Relaxed structures from a DFT study of these cases:
- MoCl5 adsorbed on a full inhibitor layer of acetylacetone (enol) (bound by Hacac → C5H7O2* + ½ H2; 2.7 per nm²) on bare Cu(111)
- MoCl5 adsorbed on a full inhibitor layer of acetylacetone (enol) (bound by Hacac → C5H7O2* + ½ H2; 2.7 per nm²), less one molecule per cell, on bare Cu(111)
- the reaction MoCl5 → MoCl4* + Cl* at a full inhibitor layer of acetylacetone (enol) (bound by Hacac → C5H7O2* + ½ H2; 2.7 per nm²), less one molecule per cell, on bare Cu(111)

They can include metastable forms and reference structures, such as a clean host or a free molecule. Learned potentials proposed many of the starting structures, and made any amorphous part.

A slab (C20Cl5Cu108H28MoO8, net moment 3 μB), relaxed in r2SCAN+rVV10 with the first 54 atoms held:
170
Lattice="13.0813 0 0 -6.5407 11.3288 0 0 0 27.5" pbc="T T F"
Cu 2.907 0 6
Cu 7.267 0 6
Cu 11.628 0 6
Cu 0.727 1.259 6
Cu 5.087 1.259 6
Cu 9.448 1.259 6
Cu -1.454 2.518 6
Cu 2.907 2.518 6
Cu 7.267 2.518 6
Cu 0.727 3.776 6
Cu 5.087 3.776 6
Cu 9.448 3.776 6
Cu -1.454 5.035 6
Cu 2.907 5.035 6
Cu 7.267 5.035 6
Cu -3.634 6.294 6
Cu 0.727 6.294 6
Cu 5.087 6.294 6
Cu -1.454 7.553 6
Cu 2.907 7.553 6
Cu 7.267 7.553 6
Cu -3.634 8.811 6
Cu 0.727 8.811 6
Cu 5.087 8.811 6
Cu -5.814 10.07 6
Cu -1.453 10.07 6
Cu 2.907 10.07 6
Cu 1.454 0 8.055
Cu 5.814 0 8.055
Cu 10.174 0 8.055
Cu -0.727 1.259 8.055
Cu 3.634 1.259 8.055
Cu 7.994 1.259 8.055
Cu 1.454 2.518 8.055
Cu 5.814 2.518 8.055
Cu 10.174 2.518 8.055
Cu -0.727 3.776 8.055
Cu 3.634 3.776 8.055
Cu 7.994 3.776 8.055
Cu -2.907 5.035 8.055
Cu 1.454 5.035 8.055
Cu 5.814 5.035 8.055
Cu -0.727 6.294 8.055
Cu 3.634 6.294 8.055
Cu 7.994 6.294 8.055
Cu -2.907 7.553 8.055
Cu 1.454 7.553 8.055
Cu 5.814 7.553 8.055
Cu -5.087 8.811 8.055
Cu -0.727 8.811 8.055
Cu 3.634 8.811 8.055
Cu -2.907 10.07 8.055
Cu 1.454 10.07 8.055
Cu 5.814 10.07 8.055
Cu 2.173 1.233 10.133
Cu 6.537 1.26 10.088
Cu 10.892 1.254 10.086
Cu -0.017 2.5 10.103
Cu 4.343 2.498 10.08
Cu 8.72 2.517 10.141
Cu 2.157 3.752 10.089
Cu 6.526 3.758 10.125
Cu 10.885 3.761 10.142
Cu 4.365 5.006 10.058
Cu 8.72 5.017 10.129
Cu -2.179 6.279 10.13
Cu 2.158 6.286 10.081
Cu 6.543 6.279 10.061
Cu -0.012 7.525 10.146
Cu 4.364 7.547 10.068
Cu 8.714 7.541 10.084
Cu -2.189 8.784 10.103
Cu 2.157 8.788 10.093
Cu 6.532 8.818 10.133
Cu -0.017 10.046 10.072
Cu 4.355 10.058 10.086
Cu -6.536 11.32 10.129
Cu -2.209 11.295 10.108
Cu 2.178 11.325 10.081
Cu -0.011 5.017 10.153
Cu -4.38 10.06 10.158
Cu 2.917 5.029 12.039
Cu 5.074 6.266 12.049
Cu 5.095 1.216 12.08
Cu 9.399 1.18 12.13
Cu 2.915 2.505 12.108
Cu 11.636 2.491 12.116
Cu 5.067 3.727 12.132
Cu 7.228 5.038 12.116
Cu 9.386 6.288 12.119
Cu 2.92 7.521 12.101
Cu 7.233 7.545 12.084
Cu -3.667 8.81 12.121
Cu 0.782 8.814 12.133
Cu 5.062 8.801 12.132
Cu 2.881 10.048 12.079
Cu -1.465 10.077 12.102
Cu 0.716 11.311 12.074
Cu 5.078 11.279 12.088
Cu 0.731 1.226 12.153
Cu 7.205 2.443 12.181
Cu 0.745 3.753 12.155
Cu 9.445 3.782 12.216
Cu -1.43 5.021 12.19
Cu 0.763 6.254 12.218
Cu -1.445 7.499 12.171
Cu -3.642 11.311 12.221
Cu 7.253 10.046 12.263
O 10.813 1.288 13.661
O -0.588 8.871 13.667
O 8.138 3.24 13.79
O -3.004 7.605 13.754
O 0.298 2.418 13.855
O -2.413 4.432 13.953
O 3.204 0.254 14.138
O 6.989 10.257 14.208
Cl 3.884 3.614 14.276
Cl 6.234 6.134 14.275
Cl 3.753 8.558 14.324
Mo 3.738 6.092 14.428
Cl 1.279 6.143 14.541
C 10.916 1.203 14.945
C -0.714 8.953 14.949
C -2.953 7.888 15.011
C 0.084 2.278 15.112
C 8.157 3.355 15.068
H 8.834 0.88 15.189
H 6.497 2.044 15.245
C 10.397 4.457 15.196
H 0.749 10.459 15.176
C 3.045 0.043 15.377
H 8.052 7.877 15.351
C -5.785 10.272 15.438
H 3.291 10.804 15.513
C 12.023 1.661 15.647
H -0.978 5.687 15.598
C -1.86 8.522 15.61
H 1.284 8.849 15.628
C 9.769 0.56 15.651
C 0.438 9.541 15.685
H 5.12 0.253 15.797
H 2.081 2.438 15.797
C 6.963 2.852 15.811
C 9.218 3.933 15.757
H 8.84 6.397 15.805
C -4.13 7.484 15.825
H 6.225 3.656 15.892
H 1.172 3.918 15.912
C -4.604 10.784 16
C 1.101 2.836 16.05
C -1.688 5.065 16.135
H 6.073 8.638 16.093
C 4.17 0.528 16.256
H 4.145 1.621 16.302
H 5.345 10.208 16.295
C 6.288 9.669 16.382
H -1.137 4.266 16.636
H 9.758 0.78 16.718
H 11.984 1.567 16.725
H -1.905 8.675 16.68
H 0.209 9.745 16.73
H 7.218 2.52 16.817
H 9.125 3.994 16.835
Cl 3.898 6.019 16.799
H -2.186 5.648 16.911
H -4.072 7.834 16.853
H 0.872 2.612 17.09
H -4.537 10.709 17.078
H 4.117 0.132 17.269
H 6.62 9.693 17.419

A slab (C20Cl5Cu108H28MoO8, net moment 2.9 μB), relaxed in r2SCAN+rVV10 with the first 54 atoms held:
170
Lattice="13.0813 0 0 -6.5407 11.3288 0 0 0 27.5" pbc="T T F"
Cu 2.907 0 6
Cu 7.267 0 6
Cu 11.628 0 6
Cu 0.727 1.259 6
Cu 5.087 1.259 6
Cu 9.448 1.259 6
Cu -1.454 2.518 6
Cu 2.907 2.518 6
Cu 7.267 2.518 6
Cu 0.727 3.776 6
Cu 5.087 3.776 6
Cu 9.448 3.776 6
Cu -1.454 5.035 6
Cu 2.907 5.035 6
Cu 7.267 5.035 6
Cu -3.634 6.294 6
Cu 0.727 6.294 6
Cu 5.087 6.294 6
Cu -1.454 7.553 6
Cu 2.907 7.553 6
Cu 7.267 7.553 6
Cu -3.634 8.811 6
Cu 0.727 8.811 6
Cu 5.087 8.811 6
Cu -5.814 10.07 6
Cu -1.453 10.07 6
Cu 2.907 10.07 6
Cu 1.454 0 8.055
Cu 5.814 0 8.055
Cu 10.174 0 8.055
Cu -0.727 1.259 8.055
Cu 3.634 1.259 8.055
Cu 7.994 1.259 8.055
Cu 1.454 2.518 8.055
Cu 5.814 2.518 8.055
Cu 10.174 2.518 8.055
Cu -0.727 3.776 8.055
Cu 3.634 3.776 8.055
Cu 7.994 3.776 8.055
Cu -2.907 5.035 8.055
Cu 1.454 5.035 8.055
Cu 5.814 5.035 8.055
Cu -0.727 6.294 8.055
Cu 3.634 6.294 8.055
Cu 7.994 6.294 8.055
Cu -2.907 7.553 8.055
Cu 1.454 7.553 8.055
Cu 5.814 7.553 8.055
Cu -5.087 8.811 8.055
Cu -0.727 8.811 8.055
Cu 3.634 8.811 8.055
Cu -2.907 10.07 8.055
Cu 1.454 10.07 8.055
Cu 5.814 10.07 8.055
Cu 4.359 7.547 10.047
Cu 2.175 1.223 10.103
Cu 6.529 1.257 10.104
Cu 10.891 1.271 10.1
Cu -0.019 2.497 10.128
Cu 4.357 2.499 10.084
Cu 8.714 2.511 10.13
Cu 2.158 3.765 10.098
Cu 6.525 3.761 10.114
Cu 10.896 3.759 10.134
Cu -0.003 5.021 10.142
Cu 4.357 5.008 10.063
Cu 8.72 5.015 10.085
Cu -2.179 6.288 10.096
Cu 2.161 6.263 10.074
Cu 6.55 6.271 10.071
Cu 0.002 7.532 10.12
Cu 8.709 7.55 10.132
Cu -2.2 8.794 10.104
Cu 2.149 8.807 10.095
Cu 6.527 8.797 10.126
Cu 4.338 10.044 10.071
Cu -0.016 10.055 10.07
Cu -2.205 11.313 10.13
Cu 2.196 11.327 10.11
Cu 6.543 11.317 10.066
Cu -4.353 10.06 10.162
Cu 5.064 6.29 12.03
Cu 2.905 7.522 12.025
Cu 5.071 11.282 12.012
Cu 0.724 1.228 12.099
Cu 2.899 2.505 12.051
Cu 5.066 3.747 12.129
Cu 9.436 3.753 12.132
Cu -1.392 5.049 12.131
Cu 2.925 5.025 12.116
Cu 7.234 5.04 12.095
Cu 9.417 6.293 12.091
Cu -1.46 7.514 12.116
Cu 0.75 8.828 12.134
Cu 5.03 8.797 12.134
Cu 7.192 9.995 12.125
Cu -1.454 10.091 12.081
Cu 0.73 11.327 12.082
Cu 5.107 1.249 12.152
Cu 9.411 1.192 12.18
Cu 7.222 2.458 12.177
Cu 11.646 2.474 12.195
Cu 0.768 3.762 12.178
Cu 0.77 6.285 12.204
Cu 7.226 7.526 12.157
Cu -3.637 8.78 12.209
Cu 2.884 10.05 12.153
Cu 2.947 0.005 12.264
O -0.8 8.872 13.636
O 7.917 3.742 13.737
O -2.755 5.054 13.669
O -5.255 11.123 13.669
O 10.471 1.839 13.836
O -0.047 2.944 13.899
O 3.894 0.674 14.096
O -3.643 8.385 14.197
Cl 3.935 4.094 14.296
Cl 6.314 6.696 14.316
Mo 3.809 6.569 14.423
Cl 3.731 9.045 14.368
Cl 1.355 6.477 14.524
H 0.683 10.69 14.758
C -0.831 9.228 14.892
C 8.006 3.933 15.006
C -2.851 5.03 14.957
C -5.289 11.015 14.96
C 10.659 1.716 15.095
H 5.696 10.767 15.083
C -0.14 2.734 15.159
H 6.615 9.288 15.246
C 3.538 0.6 15.309
H 6.309 2.711 15.294
H -0.775 5.126 15.286
H 1.24 9.131 15.339
H 8.605 1.279 15.424
C -3.193 8.504 15.364
C 0.419 9.846 15.411
C 6.596 10.346 15.53
H 1.937 2.853 15.57
C 9.103 4.547 15.613
H -1.597 6.625 15.578
C -1.683 5.543 15.715
C -1.917 9.021 15.715
C 2.286 0.131 15.76
C 11.819 2.142 15.752
C 6.876 3.455 15.847
H 3.164 11.284 15.788
C 9.571 1.039 15.869
H 5.529 0.842 16.035
C 1 3.178 16.018
H 1.044 4.271 16.041
H 6.205 4.295 16.062
H 8.125 7.552 16.138
C 4.512 1.055 16.356
H 0.322 10.188 16.44
H 4.413 2.14 16.474
C -4.068 8.059 16.508
H 6.541 10.425 16.615
H 9.096 4.604 16.694
H 2.145 0.068 16.831
H 11.849 2.002 16.825
H 7.221 3.051 16.8
H -1.737 5.316 16.779
Cl 3.966 6.495 16.797
H -1.767 9.227 16.768
H 9.585 1.311 16.924
H 0.921 2.801 17.036
H -4.369 8.927 17.1
H -3.511 7.397 17.173
H 4.317 0.59 17.321

A slab (C20Cu108H28O8), relaxed in r2SCAN+rVV10 with the first 54 atoms held:
164
Lattice="13.0813 0 0 -6.5407 11.3288 0 0 0 25" pbc="T T F"
Cu 2.907 0 6
Cu 7.267 0 6
Cu 11.628 0 6
Cu 0.727 1.259 6
Cu 5.087 1.259 6
Cu 9.448 1.259 6
Cu -1.454 2.518 6
Cu 2.907 2.518 6
Cu 7.267 2.518 6
Cu 0.727 3.776 6
Cu 5.087 3.776 6
Cu 9.448 3.776 6
Cu -1.454 5.035 6
Cu 2.907 5.035 6
Cu 7.267 5.035 6
Cu -3.634 6.294 6
Cu 0.727 6.294 6
Cu 5.087 6.294 6
Cu -1.454 7.553 6
Cu 2.907 7.553 6
Cu 7.267 7.553 6
Cu -3.634 8.811 6
Cu 0.727 8.811 6
Cu 5.087 8.811 6
Cu -5.814 10.07 6
Cu -1.453 10.07 6
Cu 2.907 10.07 6
Cu 1.454 0 8.056
Cu 5.814 0 8.056
Cu 10.174 0 8.056
Cu -0.727 1.259 8.056
Cu 3.634 1.259 8.056
Cu 7.994 1.259 8.056
Cu 1.454 2.518 8.056
Cu 5.814 2.518 8.056
Cu 10.174 2.518 8.056
Cu -0.727 3.776 8.056
Cu 3.634 3.776 8.056
Cu 7.994 3.776 8.056
Cu -2.907 5.035 8.056
Cu 1.454 5.035 8.056
Cu 5.814 5.035 8.056
Cu -0.727 6.294 8.056
Cu 3.634 6.294 8.056
Cu 7.994 6.294 8.056
Cu -2.907 7.553 8.056
Cu 1.454 7.553 8.056
Cu 5.814 7.553 8.056
Cu -5.087 8.811 8.056
Cu -0.727 8.811 8.056
Cu 3.634 8.811 8.056
Cu -2.907 10.07 8.056
Cu 1.454 10.07 8.056
Cu 5.814 10.07 8.056
Cu 2.179 1.244 10.108
Cu 6.542 1.252 10.098
Cu 10.898 1.256 10.127
Cu -0.01 2.506 10.14
Cu 4.353 2.501 10.077
Cu 8.718 2.499 10.133
Cu 2.157 3.766 10.112
Cu 6.539 3.756 10.096
Cu 10.895 3.758 10.127
Cu -0.011 5.013 10.113
Cu 4.353 5.025 10.079
Cu 8.708 5.016 10.092
Cu -2.189 6.288 10.106
Cu 2.183 6.281 10.078
Cu 6.53 6.271 10.089
Cu -0.012 7.547 10.101
Cu 4.347 7.535 10.077
Cu 8.713 7.549 10.116
Cu -2.203 8.8 10.116
Cu 2.156 8.793 10.104
Cu 6.532 8.812 10.089
Cu -0.009 10.046 10.089
Cu 4.35 10.05 10.078
Cu -2.195 11.311 10.114
Cu 2.189 11.325 10.106
Cu 6.537 11.325 10.085
Cu -4.362 10.062 10.154
Cu 0.76 1.233 12.106
Cu 5.099 1.264 12.112
Cu 2.93 2.537 12.109
Cu 5.042 3.774 12.101
Cu 9.443 3.751 12.11
Cu 2.92 5.038 12.142
Cu -1.388 5.061 12.129
Cu 7.187 5.072 12.124
Cu 0.773 6.285 12.098
Cu 5.045 6.279 12.139
Cu 9.388 6.303 12.102
Cu -1.45 7.517 12.118
Cu 2.905 7.525 12.144
Cu 7.193 7.525 12.108
Cu 5.042 8.752 12.117
Cu 2.9 10.013 12.132
Cu 7.226 9.989 12.126
Cu -1.45 10.104 12.109
Cu 5.057 11.23 12.081
Cu 0.729 11.312 12.105
Cu 9.415 1.161 12.206
Cu 7.206 2.454 12.168
Cu 11.636 2.454 12.176
Cu 0.797 3.787 12.209
Cu -3.653 8.788 12.207
Cu 0.772 8.799 12.174
Cu -3.619 11.311 12.187
O 7.911 3.784 13.66
O -2.773 5.079 13.693
O -0.888 8.827 13.691
O -6.138 11.251 13.753
O 10.375 1.915 13.884
O -0.262 3.145 13.854
O 3.172 0.697 14.063
O -3.74 8.31 14.178
C 7.953 3.941 14.938
C -0.957 9.175 14.939
H 0.509 10.694 14.897
C -2.885 5 14.967
C -5.961 10.884 14.975
C 10.676 1.651 15.095
C -0.198 2.791 15.077
H 6.185 8.998 15.072
H 1.904 2.997 15.189
H -0.809 5.336 15.192
C 2.867 0.521 15.276
H 1.135 9.117 15.329
H 5.076 10.338 15.251
H 2.934 11.244 15.292
H 6.535 2.426 15.384
H 5.885 4.048 15.352
C -3.328 8.45 15.355
C 0.289 9.794 15.487
C 6.066 9.985 15.538
C 9.04 4.513 15.595
C 11.86 2.077 15.714
C 6.749 3.458 15.679
C -2.068 8.981 15.74
C -4.861 11.254 15.743
C 1.035 3.207 15.817
C -1.721 5.482 15.771
C 9.676 0.832 15.856
H 8.731 1.381 15.904
H -1.811 6.56 15.937
H 4.861 0.59 16.019
H 1.015 4.292 15.961
H 7.954 7.518 16.043
H 3.963 2.09 16.197
C 3.884 1.002 16.277
C -4.24 7.983 16.466
H 0.206 10.053 16.542
H 6.135 9.876 16.621
H 9.014 4.537 16.677
H -1.649 4.982 16.737
H 12.01 1.805 16.751
H 1.136 2.715 16.783
H 6.854 3.53 16.761
H -1.946 9.198 16.796
H -4.912 11.038 16.803
H 10.007 0.587 16.864
H -3.725 7.265 17.109
H -4.532 8.827 17.093
H 3.63 0.738 17.304

A slab (C20Cl5Cu108H28MoO8, net moment 3 μB), relaxed in r2SCAN+rVV10 with the first 54 atoms held:
170
Lattice="13.0813 0 0 -6.5407 11.3288 0 0 0 27.5" pbc="T T F"
Cu 2.907 0 6
Cu 7.267 0 6
Cu 11.628 0 6
Cu 0.727 1.259 6
Cu 5.087 1.259 6
Cu 9.448 1.259 6
Cu -1.454 2.518 6
Cu 2.907 2.518 6
Cu 7.267 2.518 6
Cu 0.727 3.776 6
Cu 5.087 3.776 6
Cu 9.448 3.776 6
Cu -1.454 5.035 6
Cu 2.907 5.035 6
Cu 7.267 5.035 6
Cu -3.634 6.294 6
Cu 0.727 6.294 6
Cu 5.087 6.294 6
Cu -1.454 7.553 6
Cu 2.907 7.553 6
Cu 7.267 7.553 6
Cu -3.634 8.811 6
Cu 0.727 8.811 6
Cu 5.087 8.811 6
Cu -5.814 10.07 6
Cu -1.453 10.07 6
Cu 2.907 10.07 6
Cu 1.454 0 8.055
Cu 5.814 0 8.055
Cu 10.174 0 8.055
Cu -0.727 1.259 8.055
Cu 3.634 1.259 8.055
Cu 7.994 1.259 8.055
Cu 1.454 2.518 8.055
Cu 5.814 2.518 8.055
Cu 10.174 2.518 8.055
Cu -0.727 3.776 8.055
Cu 3.634 3.776 8.055
Cu 7.994 3.776 8.055
Cu -2.907 5.035 8.055
Cu 1.454 5.035 8.055
Cu 5.814 5.035 8.055
Cu -0.727 6.294 8.055
Cu 3.634 6.294 8.055
Cu 7.994 6.294 8.055
Cu -2.907 7.553 8.055
Cu 1.454 7.553 8.055
Cu 5.814 7.553 8.055
Cu -5.087 8.811 8.055
Cu -0.727 8.811 8.055
Cu 3.634 8.811 8.055
Cu -2.907 10.07 8.055
Cu 1.454 10.07 8.055
Cu 5.814 10.07 8.055
Cu 2.175 1.233 10.147
Cu 6.537 1.26 10.086
Cu 10.891 1.252 10.082
Cu -0.016 2.498 10.102
Cu 4.341 2.498 10.081
Cu 8.722 2.516 10.139
Cu 2.158 3.748 10.086
Cu 6.526 3.758 10.129
Cu 10.883 3.763 10.139
Cu -0.012 5.017 10.148
Cu 4.366 5.005 10.056
Cu 8.716 5.017 10.135
Cu -2.181 6.278 10.13
Cu 2.158 6.293 10.08
Cu 6.541 6.277 10.06
Cu -0.012 7.524 10.146
Cu 4.362 7.546 10.073
Cu 8.717 7.541 10.081
Cu -2.188 8.785 10.103
Cu 2.158 8.784 10.096
Cu 6.531 8.819 10.124
Cu -0.016 10.045 10.074
Cu 4.357 10.058 10.085
Cu -6.533 11.319 10.135
Cu -2.207 11.294 10.107
Cu 2.177 11.327 10.078
Cu -4.379 10.058 10.155
Cu 2.916 5.032 12.019
Cu 5.096 1.217 12.074
Cu 9.404 1.178 12.128
Cu 2.914 2.506 12.128
Cu 11.637 2.497 12.105
Cu 0.739 3.749 12.146
Cu 5.061 3.732 12.135
Cu 7.224 5.04 12.13
Cu 5.072 6.261 12.053
Cu 9.384 6.285 12.124
Cu 2.922 7.528 12.127
Cu 7.232 7.543 12.065
Cu -3.665 8.81 12.116
Cu 0.786 8.812 12.138
Cu 5.063 8.8 12.13
Cu -1.457 10.077 12.104
Cu 2.883 10.051 12.069
Cu 0.719 11.31 12.074
Cu 5.076 11.275 12.091
Cu 0.725 1.228 12.171
Cu 7.205 2.443 12.177
Cu 9.445 3.783 12.221
Cu -1.432 5.015 12.19
Cu 0.761 6.249 12.211
Cu -1.441 7.497 12.166
Cu -3.646 11.317 12.223
Cu 7.251 10.051 12.257
O 10.851 1.306 13.645
O -3.012 7.596 13.73
O -0.584 8.836 13.672
O 8.17 3.18 13.786
O 0.405 2.345 13.916
O -2.407 4.431 13.977
O -3.239 11.281 14.137
O 7.069 9.982 14.212
Cl 3.884 3.435 14.276
Cl 6.248 5.975 14.296
Cl 3.771 8.381 14.345
Mo 3.757 5.92 14.432
Cl 1.293 6.009 14.521
C 10.963 1.141 14.924
C -2.944 7.813 15
C -0.694 8.858 14.958
C 8.194 3.252 15.068
H 8.882 0.803 15.169
H 6.571 1.89 15.222
C 0.141 2.195 15.158
C 10.423 4.376 15.221
H 0.789 10.338 15.234
H 8.06 7.761 15.333
H 3.339 10.703 15.349
C -5.763 10.13 15.444
C -3.467 11.219 15.381
C 9.823 0.442 15.587
C -1.835 8.402 15.614
H 1.307 8.705 15.619
C 12.065 1.562 15.651
H -0.867 5.467 15.668
C 0.47 9.405 15.708
C 7.008 2.71 15.796
C 9.254 3.813 15.77
H 8.873 6.292 15.777
C -4.117 7.381 15.805
H 5.136 0.083 15.873
H 2.109 2.352 15.942
H 6.245 3.492 15.87
H 1.195 3.834 16.008
C -4.619 10.721 16.006
C 1.117 2.752 16.144
H 6.09 8.522 16.143
H 4.18 1.509 16.225
C -1.662 4.943 16.188
C 4.176 0.416 16.266
H 5.348 10.095 16.262
C 6.292 9.566 16.395
H 9.827 0.562 16.669
H 12.013 1.426 16.724
H -1.864 8.506 16.69
H 7.26 2.381 16.804
H -1.23 4.132 16.779
Cl 3.896 5.812 16.802
H -4.066 7.721 16.838
H 0.25 9.57 16.761
H 9.175 3.824 16.85
H -2.154 5.619 16.889
H -4.602 10.751 17.088
H 0.837 2.531 17.172
H 4.069 0.105 17.304
H 6.598 9.634 17.438

A slab (C15Cl5Cu108H21MoO6, net moment 2.8 μB), relaxed in r2SCAN+rVV10 with the first 54 atoms held:
156
Lattice="13.0813 0 0 -6.5407 11.3288 0 0 0 25" pbc="T T F"
Cu 2.907 0 6
Cu 7.267 0 6
Cu 11.628 0 6
Cu 0.727 1.259 6
Cu 5.087 1.259 6
Cu 9.448 1.259 6
Cu -1.454 2.518 6
Cu 2.907 2.518 6
Cu 7.267 2.518 6
Cu 0.727 3.776 6
Cu 5.087 3.776 6
Cu 9.448 3.776 6
Cu -1.454 5.035 6
Cu 2.907 5.035 6
Cu 7.267 5.035 6
Cu -3.634 6.294 6
Cu 0.727 6.294 6
Cu 5.087 6.294 6
Cu -1.454 7.553 6
Cu 2.907 7.553 6
Cu 7.267 7.553 6
Cu -3.634 8.811 6
Cu 0.727 8.811 6
Cu 5.087 8.811 6
Cu -5.814 10.07 6
Cu -1.453 10.07 6
Cu 2.907 10.07 6
Cu 1.454 0 8.056
Cu 5.814 0 8.056
Cu 10.174 0 8.056
Cu -0.727 1.259 8.056
Cu 3.634 1.259 8.056
Cu 7.994 1.259 8.056
Cu 1.454 2.518 8.056
Cu 5.814 2.518 8.056
Cu 10.174 2.518 8.056
Cu -0.727 3.776 8.056
Cu 3.634 3.776 8.056
Cu 7.994 3.776 8.056
Cu -2.907 5.035 8.056
Cu 1.454 5.035 8.056
Cu 5.814 5.035 8.056
Cu -0.727 6.294 8.056
Cu 3.634 6.294 8.056
Cu 7.994 6.294 8.056
Cu -2.907 7.553 8.056
Cu 1.454 7.553 8.056
Cu 5.814 7.553 8.056
Cu -5.087 8.811 8.056
Cu -0.727 8.811 8.056
Cu 3.634 8.811 8.056
Cu -2.907 10.07 8.056
Cu 1.454 10.07 8.056
Cu 5.814 10.07 8.056
Cu 2.173 1.239 10.094
Cu 6.543 1.251 10.096
Cu 10.889 1.263 10.109
Cu -0.026 2.512 10.112
Cu 4.35 2.5 10.06
Cu 8.712 2.515 10.136
Cu 2.158 3.763 10.115
Cu 6.535 3.759 10.085
Cu 10.889 3.756 10.148
Cu -0.005 5.023 10.149
Cu 4.352 5.032 10.09
Cu 8.716 5.016 10.088
Cu -2.184 6.274 10.076
Cu 2.163 6.251 10.074
Cu 6.528 6.288 10.142
Cu 0.026 7.53 10.132
Cu 4.377 7.536 10.079
Cu 8.71 7.546 10.13
Cu -2.194 8.805 10.101
Cu 2.152 8.825 10.078
Cu 6.529 8.8 10.122
Cu -4.365 10.046 10.104
Cu -0.018 10.038 10.119
Cu 4.344 10.047 10.076
Cu -2.191 11.304 10.085
Cu 2.188 11.321 10.125
Cu 6.543 11.308 10.095
Cu 2.871 7.527 11.961
Cu 5.106 11.285 12.05
Cu 2.889 0.038 12.129
Cu 0.74 1.217 12.105
Cu 5.064 1.249 12.09
Cu 2.923 2.494 12.104
Cu 5.045 3.726 12.07
Cu 2.917 5.003 12.145
Cu 7.217 5.034 12.098
Cu -1.424 5.066 12.136
Cu 9.431 6.301 12.105
Cu -1.445 7.547 12.058
Cu 5.053 8.784 12.135
Cu 2.896 10.038 12.148
Cu -1.426 10.075 12.147
Cu 7.253 10.085 12.144
Cu 0.706 11.317 12.114
Cu 9.404 1.189 12.172
Cu 7.182 2.436 12.165
Cu 11.615 2.468 12.193
Cu 0.778 3.755 12.178
Cu 9.436 3.773 12.155
Cu 5.053 6.261 12.195
Cu 7.223 7.499 12.189
Cu -3.623 8.762 12.154
Cu 0.727 8.805 12.249
Cu 0.751 6.277 12.26
O 7.841 3.652 13.662
O -2.971 10.099 13.692
O -0.108 2.74 13.772
O -2.917 5.117 13.763
O 7.69 8.751 13.792
O 10.335 1.878 13.863
Cl 4.133 9.512 14.267
Cl 4.26 5.929 14.416
Mo 2.439 7.654 14.51
Cl 0.794 5.865 14.585
Cl 0.615 9.289 14.574
C 7.783 3.881 14.929
C -3.217 10.316 14.946
H 4.35 0.83 15.046
H 1.99 1.786 15.03
C -0.06 2.268 14.969
C 9.795 5.348 14.974
C 10.642 1.519 15.051
H -2.235 7.186 15.112
C 7.854 8.851 15.061
H 8.802 0.456 15.249
H 5.71 3.582 15.24
H 6.699 2.149 15.48
H 6.932 7.007 15.536
C 11.921 1.692 15.605
C 1.27 2.343 15.642
C 8.688 4.723 15.571
C -4.265 9.704 15.628
C -2.277 11.242 15.641
C 6.658 3.228 15.66
H 1.612 3.381 15.66
H -1.28 10.795 15.672
C -2.479 6.333 15.751
C 9.554 0.92 15.888
C 6.968 8.025 15.931
H 5.942 8.402 15.887
H -1.523 5.885 16.035
H 9.078 1.722 16.462
H 9.937 0.183 16.593
H 12.068 1.335 16.615
H 8.513 4.932 16.618
H -2.996 6.672 16.647
H 3.941 0.156 16.651
H 1.254 1.935 16.651
H 6.676 3.429 16.729
H -4.301 9.845 16.7
Cl 2.774 7.775 16.853
H 7.3 8.014 16.968
